Relaxed surfaces of Y2SiAl (P21/m)

Miller indices refer to the conventional cell with roughly a = 5.8 Å, b = 3.9 Å, c = 8.4 Å, beta = 107.9°. A slab's termination, or an adsorbate's site, needn't be the most stable one. Unless it was free, the lattice is the bulk crystal's, which may come from another functional.

A (10-1) slab (6 Al, 6 Si and 12 Y atoms), relaxed in PBEsol:
24
Lattice="3.9438 0 0 0 8.6298 0 0 0 29.0788" pbc="T T F"
Y 2.958 3.137 7.787
Y 2.958 7.633 7.773
Al 0.986 5.391 8.275
Si 0.986 1.064 8.414
Si 2.958 5.399 9.903
Al 2.958 1.068 10.023
Y 0.986 3.305 10.677
Y 0.986 7.472 10.706
Y 2.958 5.425 13.001
Y 2.958 1.008 13.067
Al 0.986 3.238 13.733
Si 0.986 7.504 13.737
Si 2.958 3.249 15.341
Al 2.958 7.516 15.346
Y 0.986 1.116 16.012
Y 0.986 5.328 16.078
Y 2.958 3.281 18.373
Y 2.958 7.448 18.402
Al 0.986 1.056 19.056
Si 0.986 5.355 19.176
Si 2.958 1.059 20.665
Al 2.958 5.363 20.804
Y 0.986 3.121 21.306
Y 0.986 7.616 21.292
